Relaxed structures from a DFT study of cyclo[C(CHC)CCHCHCH] adsorbed on Al-terminated RuAl(100)

They can include metastable forms and reference structures, such as a clean host or a free molecule. Learned potentials proposed many of the starting structures, and made any amorphous part.

A slab (Al48C7H4Ru36), relaxed in rev-vdW-DF2 with the first 48 atoms held:
95
Lattice="10.7907 0 0 -4.1503 9.9606 0 0 0 25" pbc="T T F"
Al 0 0 6
Al 4.15 0.83 6
Al 8.3 1.66 6
Al 1.66 2.49 6
Al 5.81 3.32 6
Al -0.83 4.15 6
Al 3.32 4.98 6
Al 7.471 5.81 6
Al 0.83 6.64 6
Al 4.98 7.471 6
Al -1.66 8.3 6
Al 2.49 9.131 6
Ru 2.075 0.415 7.496
Ru 6.225 1.245 7.496
Ru -0.415 2.075 7.496
Ru 3.735 2.905 7.496
Ru 7.886 3.735 7.496
Ru 1.245 4.565 7.496
Ru 5.395 5.395 7.496
Ru -1.245 6.225 7.496
Ru 2.905 7.056 7.496
Ru 7.055 7.886 7.496
Ru 0.415 8.716 7.496
Ru 4.565 9.546 7.496
Al 0 0 8.993
Al 4.15 0.83 8.993
Al 8.3 1.66 8.993
Al 1.66 2.49 8.993
Al 5.81 3.32 8.993
Al -0.83 4.15 8.993
Al 3.32 4.98 8.993
Al 7.471 5.81 8.993
Al 0.83 6.64 8.993
Al 4.98 7.471 8.993
Al -1.66 8.3 8.993
Al 2.49 9.131 8.993
Ru 2.075 0.415 10.489
Ru 6.225 1.245 10.489
Ru -0.415 2.075 10.489
Ru 3.735 2.905 10.489
Ru 7.886 3.735 10.489
Ru 1.245 4.565 10.489
Ru 5.395 5.395 10.489
Ru -1.245 6.225 10.489
Ru 2.905 7.056 10.489
Ru 7.055 7.886 10.489
Ru 0.415 8.716 10.489
Ru 4.565 9.546 10.489
Al 4.167 0.822 11.965
Al 8.291 1.674 11.97
Al 1.654 2.497 11.96
Al 5.828 3.297 11.977
Al -0.835 4.149 11.973
Al 3.294 5.01 11.999
Al 7.479 5.811 11.971
Al 0.852 6.645 11.982
Al 4.965 7.473 11.981
Al -1.656 8.296 11.962
Al 2.484 9.113 12.01
Al -4.148 9.958 11.957
Ru 5.395 5.384 13.444
Ru 2.073 0.409 13.499
Ru -0.413 2.076 13.511
Ru 3.75 2.91 13.464
Ru -1.26 6.222 13.508
Ru 7.065 7.883 13.543
Ru 0.429 8.711 13.533
Ru 4.565 9.549 13.461
Ru 6.228 1.261 13.57
Ru 7.863 3.744 13.553
Ru 1.245 4.567 13.55
Ru 2.942 7.046 13.686
Al 10.774 0.004 14.774
Al 4.131 0.855 14.771
Al 8.312 1.649 14.788
Al 1.688 2.481 14.765
Al -0.841 4.15 14.787
Al 7.445 5.799 14.844
Al 0.777 6.631 14.805
Al 5.091 7.452 14.848
Al -1.641 8.302 14.787
Al 5.778 3.369 14.944
Al 3.293 4.883 14.963
Al 2.452 9.233 14.953
C 3.227 7.67 15.806
C 4.329 4.834 16.633
C 4.102 7.352 16.846
C 5.344 3.856 17.01
C 4.823 6.093 17.06
H 5.106 2.812 17.249
H 4.274 8.114 17.623
C 6.419 4.563 17.665
C 6.114 5.921 17.68
H 7.298 4.103 18.119
H 6.723 6.711 18.122

A slab (Al48C7H4Ru36), relaxed in rev-vdW-DF2 with the first 48 atoms held:
95
Lattice="10.7907 0 0 -4.1503 9.9606 0 0 0 25" pbc="T T F"
Al 0 0 6
Al 4.15 0.83 6
Al 8.3 1.66 6
Al 1.66 2.49 6
Al 5.81 3.32 6
Al -0.83 4.15 6
Al 3.32 4.98 6
Al 7.471 5.81 6
Al 0.83 6.64 6
Al 4.98 7.471 6
Al -1.66 8.3 6
Al 2.49 9.131 6
Ru 2.075 0.415 7.496
Ru 6.225 1.245 7.496
Ru -0.415 2.075 7.496
Ru 3.735 2.905 7.496
Ru 7.886 3.735 7.496
Ru 1.245 4.565 7.496
Ru 5.395 5.395 7.496
Ru -1.245 6.225 7.496
Ru 2.905 7.056 7.496
Ru 7.055 7.886 7.496
Ru 0.415 8.716 7.496
Ru 4.565 9.546 7.496
Al 0 0 8.993
Al 4.15 0.83 8.993
Al 8.3 1.66 8.993
Al 1.66 2.49 8.993
Al 5.81 3.32 8.993
Al -0.83 4.15 8.993
Al 3.32 4.98 8.993
Al 7.471 5.81 8.993
Al 0.83 6.64 8.993
Al 4.98 7.471 8.993
Al -1.66 8.3 8.993
Al 2.49 9.131 8.993
Ru 2.075 0.415 10.489
Ru 6.225 1.245 10.489
Ru -0.415 2.075 10.489
Ru 3.735 2.905 10.489
Ru 7.886 3.735 10.489
Ru 1.245 4.565 10.489
Ru 5.395 5.395 10.489
Ru -1.245 6.225 10.489
Ru 2.905 7.056 10.489
Ru 7.055 7.886 10.489
Ru 0.415 8.716 10.489
Ru 4.565 9.546 10.489
Al 0.023 0.004 11.982
Al 4.135 0.833 11.98
Al 8.306 1.656 11.962
Al 1.655 2.473 12.01
Al 5.813 3.318 11.957
Al -0.813 4.143 11.965
Al 3.311 4.994 11.97
Al 7.465 5.817 11.96
Al 0.848 6.617 11.977
Al 4.977 7.47 11.972
Al -1.686 8.33 11.999
Al 2.499 9.132 11.97
Ru 0.416 8.705 13.443
Ru 6.236 1.242 13.541
Ru -0.4 2.071 13.533
Ru 3.736 2.909 13.461
Ru 7.885 3.729 13.499
Ru 5.399 5.396 13.511
Ru -1.229 6.231 13.465
Ru 4.551 9.542 13.507
Ru 1.249 4.581 13.569
Ru 2.884 7.065 13.55
Ru 7.058 7.887 13.553
Ru 2.113 0.405 13.688
Al 4.264 0.812 14.848
Al 8.32 1.661 14.787
Al 5.794 3.323 14.774
Al -0.848 4.175 14.772
Al 3.332 4.971 14.787
Al 7.5 5.801 14.766
Al 4.97 7.471 14.787
Al 2.466 9.119 14.845
Al 6.588 9.952 14.805
Al 0.802 6.69 14.94
Al 1.623 2.594 14.953
Al -1.682 8.203 14.966
C 2.401 1.032 15.806
C -0.635 8.161 16.632
C 3.282 0.718 16.843
C 0.386 7.187 17.005
C -0.141 9.422 17.051
H 0.154 6.143 17.249
H 3.454 1.481 17.619
C 1.467 7.899 17.645
C 1.157 9.257 17.658
H 5.918 0.089 18.093
H 2.351 7.444 18.092

A slab (Al48C7H4Ru36), relaxed in rev-vdW-DF2 with the first 48 atoms held:
95
Lattice="10.7907 0 0 -4.1503 9.9606 0 0 0 25" pbc="T T F"
Al 0 0 6
Al 4.15 0.83 6
Al 8.3 1.66 6
Al 1.66 2.49 6
Al 5.81 3.32 6
Al -0.83 4.15 6
Al 3.32 4.98 6
Al 7.471 5.81 6
Al 0.83 6.64 6
Al 4.98 7.471 6
Al -1.66 8.3 6
Al 2.49 9.131 6
Ru 2.075 0.415 7.496
Ru 6.225 1.245 7.496
Ru -0.415 2.075 7.496
Ru 3.735 2.905 7.496
Ru 7.886 3.735 7.496
Ru 1.245 4.565 7.496
Ru 5.395 5.395 7.496
Ru -1.245 6.225 7.496
Ru 2.905 7.056 7.496
Ru 7.055 7.886 7.496
Ru 0.415 8.716 7.496
Ru 4.565 9.546 7.496
Al 0 0 8.993
Al 4.15 0.83 8.993
Al 8.3 1.66 8.993
Al 1.66 2.49 8.993
Al 5.81 3.32 8.993
Al -0.83 4.15 8.993
Al 3.32 4.98 8.993
Al 7.471 5.81 8.993
Al 0.83 6.64 8.993
Al 4.98 7.471 8.993
Al -1.66 8.3 8.993
Al 2.49 9.131 8.993
Ru 2.075 0.415 10.489
Ru 6.225 1.245 10.489
Ru -0.415 2.075 10.489
Ru 3.735 2.905 10.489
Ru 7.886 3.735 10.489
Ru 1.245 4.565 10.489
Ru 5.395 5.395 10.489
Ru -1.245 6.225 10.489
Ru 2.905 7.056 10.489
Ru 7.055 7.886 10.489
Ru 0.415 8.716 10.489
Ru 4.565 9.546 10.489
Al 10.764 0.03 11.999
Al 4.159 0.831 11.971
Al 8.323 1.664 11.982
Al 1.645 2.493 11.981
Al 5.815 3.316 11.962
Al -0.836 4.133 12.01
Al 3.323 4.978 11.957
Al 7.487 5.803 11.964
Al 0.821 6.654 11.97
Al 4.975 7.478 11.96
Al -1.643 8.278 11.977
Al 2.487 9.13 11.973
Ru 2.075 0.404 13.444
Ru 6.211 1.242 13.508
Ru 3.746 2.902 13.541
Ru 7.9 3.731 13.533
Ru 1.245 4.569 13.461
Ru 5.394 5.389 13.499
Ru 2.908 7.056 13.511
Ru 7.071 7.891 13.465
Ru -1.242 6.241 13.569
Ru 0.394 8.725 13.552
Ru 4.567 9.547 13.553
Ru -0.377 2.066 13.688
Al 4.125 0.818 14.845
Al 8.248 1.651 14.805
Al 1.774 2.473 14.847
Al 5.83 3.321 14.787
Al 3.304 4.984 14.773
Al 7.452 5.835 14.771
Al 0.842 6.631 14.787
Al 5.009 7.461 14.766
Al 2.48 9.131 14.787
Al -1.69 8.348 14.941
Al -0.869 4.254 14.953
Al 6.616 9.863 14.966
C -0.091 2.691 15.805
C -3.131 9.819 16.633
C 0.789 2.378 16.843
C -2.111 8.845 17.007
C 1.513 1.12 17.053
H -2.345 7.801 17.252
H 0.962 3.141 17.618
C 2.81 0.953 17.663
C -1.032 9.556 17.651
H 3.42 1.746 18.102
H -0.15 9.1 18.101

A slab (Al48C7H4Ru36), relaxed in rev-vdW-DF2 with the first 48 atoms held:
95
Lattice="10.7907 0 0 -4.1503 9.9606 0 0 0 25" pbc="T T F"
Al 0 0 6
Al 4.15 0.83 6
Al 8.3 1.66 6
Al 1.66 2.49 6
Al 5.81 3.32 6
Al -0.83 4.15 6
Al 3.32 4.98 6
Al 7.471 5.81 6
Al 0.83 6.64 6
Al 4.98 7.471 6
Al -1.66 8.3 6
Al 2.49 9.131 6
Ru 2.075 0.415 7.496
Ru 6.225 1.245 7.496
Ru -0.415 2.075 7.496
Ru 3.735 2.905 7.496
Ru 7.886 3.735 7.496
Ru 1.245 4.565 7.496
Ru 5.395 5.395 7.496
Ru -1.245 6.225 7.496
Ru 2.905 7.056 7.496
Ru 7.055 7.886 7.496
Ru 0.415 8.716 7.496
Ru 4.565 9.546 7.496
Al 0 0 8.993
Al 4.15 0.83 8.993
Al 8.3 1.66 8.993
Al 1.66 2.49 8.993
Al 5.81 3.32 8.993
Al -0.83 4.15 8.993
Al 3.32 4.98 8.993
Al 7.471 5.81 8.993
Al 0.83 6.64 8.993
Al 4.98 7.471 8.993
Al -1.66 8.3 8.993
Al 2.49 9.131 8.993
Ru 2.075 0.415 10.489
Ru 6.225 1.245 10.489
Ru -0.415 2.075 10.489
Ru 3.735 2.905 10.489
Ru 7.886 3.735 10.489
Ru 1.245 4.565 10.489
Ru 5.395 5.395 10.489
Ru -1.245 6.225 10.489
Ru 2.905 7.056 10.489
Ru 7.055 7.886 10.489
Ru 0.415 8.716 10.489
Ru 4.565 9.546 10.489
Al 10.777 0.01 11.966
Al 4.159 0.831 11.973
Al 8.304 1.664 11.986
Al 1.659 2.489 11.982
Al 5.835 3.304 11.985
Al -0.841 4.138 11.969
Al 3.311 5 11.976
Al 7.463 5.799 11.963
Al 0.838 6.617 11.951
Al 4.973 7.469 11.963
Al -1.671 8.305 11.951
Al 2.499 9.159 11.991
Ru 0.418 8.687 13.432
Ru 2.054 0.434 13.527
Ru 3.75 2.912 13.479
Ru 1.249 4.548 13.512
Ru 5.369 5.378 13.516
Ru -1.256 6.218 13.5
Ru 2.897 7.08 13.533
Ru 7.052 7.887 13.506
Ru 4.55 9.555 13.533
Ru -0.361 2.092 13.56
Ru 7.885 3.729 13.561
Ru 6.198 1.263 13.656
Al 4.04 0.716 14.792
Al 8.372 1.669 14.8
Al -0.808 4.162 14.801
Al 3.297 5.029 14.846
Al 7.448 5.817 14.775
Al 0.818 6.638 14.754
Al 4.984 7.463 14.773
Al -1.642 8.302 14.751
Al 6.629 9.952 14.793
Al 5.811 3.402 14.9
Al 2.5 9.052 14.948
Al 1.753 2.507 15
C 5.932 0.729 15.735
C 3.11 3.094 16.459
C 4.992 1.195 16.666
C 4.454 2.592 16.731
C 3.141 4.456 16.973
H 2.248 5.071 17.118
C 5.235 3.631 17.34
C 4.414 4.76 17.512
H 4.814 0.609 17.582
H 6.243 3.496 17.735
H 4.7 5.695 17.993

A slab (Al48C7H4Ru36), relaxed in rev-vdW-DF2 with the first 48 atoms held:
95
Lattice="10.7907 0 0 -4.1503 9.9606 0 0 0 25" pbc="T T F"
Al 0 0 6
Al 4.15 0.83 6
Al 8.3 1.66 6
Al 1.66 2.49 6
Al 5.81 3.32 6
Al -0.83 4.15 6
Al 3.32 4.98 6
Al 7.471 5.81 6
Al 0.83 6.64 6
Al 4.98 7.471 6
Al -1.66 8.3 6
Al 2.49 9.131 6
Ru 2.075 0.415 7.496
Ru 6.225 1.245 7.496
Ru -0.415 2.075 7.496
Ru 3.735 2.905 7.496
Ru 7.886 3.735 7.496
Ru 1.245 4.565 7.496
Ru 5.395 5.395 7.496
Ru -1.245 6.225 7.496
Ru 2.905 7.056 7.496
Ru 7.055 7.886 7.496
Ru 0.415 8.716 7.496
Ru 4.565 9.546 7.496
Al 0 0 8.993
Al 4.15 0.83 8.993
Al 8.3 1.66 8.993
Al 1.66 2.49 8.993
Al 5.81 3.32 8.993
Al -0.83 4.15 8.993
Al 3.32 4.98 8.993
Al 7.471 5.81 8.993
Al 0.83 6.64 8.993
Al 4.98 7.471 8.993
Al -1.66 8.3 8.993
Al 2.49 9.131 8.993
Ru 2.075 0.415 10.489
Ru 6.225 1.245 10.489
Ru -0.415 2.075 10.489
Ru 3.735 2.905 10.489
Ru 7.886 3.735 10.489
Ru 1.245 4.565 10.489
Ru 5.395 5.395 10.489
Ru -1.245 6.225 10.489
Ru 2.905 7.056 10.489
Ru 7.055 7.886 10.489
Ru 0.415 8.716 10.489
Ru 4.565 9.546 10.489
Al 4.149 0.836 11.967
Al 8.313 1.624 11.97
Al 1.654 2.482 11.966
Al 5.778 3.335 11.971
Al -0.801 4.154 11.952
Al 3.356 4.98 11.968
Al 7.457 5.838 11.982
Al 0.803 6.644 11.954
Al 5 7.479 12.006
Al -1.682 8.297 11.979
Al 2.495 9.149 11.963
Al 6.638 9.933 11.992
Ru 7.892 3.718 13.403
Ru 2.885 7.064 13.447
Ru 2.075 0.411 13.523
Ru 6.239 1.269 13.518
Ru -0.43 2.072 13.55
Ru 3.724 2.92 13.534
Ru 1.292 4.584 13.486
Ru -1.273 6.212 13.546
Ru 0.4 8.72 13.522
Ru 5.429 5.404 13.589
Ru 7.046 7.829 13.607
Ru 4.559 9.561 13.581
Al -0.76 4.169 14.712
Al 4.164 0.85 14.781
Al 1.656 2.497 14.783
Al 5.793 3.283 14.829
Al 3.319 5.008 14.847
Al 0.835 6.64 14.766
Al -1.672 8.29 14.811
Al 2.469 9.139 14.775
Al -4.14 9.943 14.806
Al 8.266 1.694 14.905
Al 4.892 7.557 14.935
Al 7.521 5.648 15.021
C 5.055 5.824 15.767
C 7.369 4.095 16.414
C 8.122 2.946 16.896
H 9.217 2.893 16.92
C 5.116 5.037 16.898
C 6.04 3.907 16.981
C 7.298 2.173 17.78
C 6.033 2.74 17.82
H 4.619 5.343 17.83
H 7.615 1.271 18.302
H 5.173 2.367 18.376
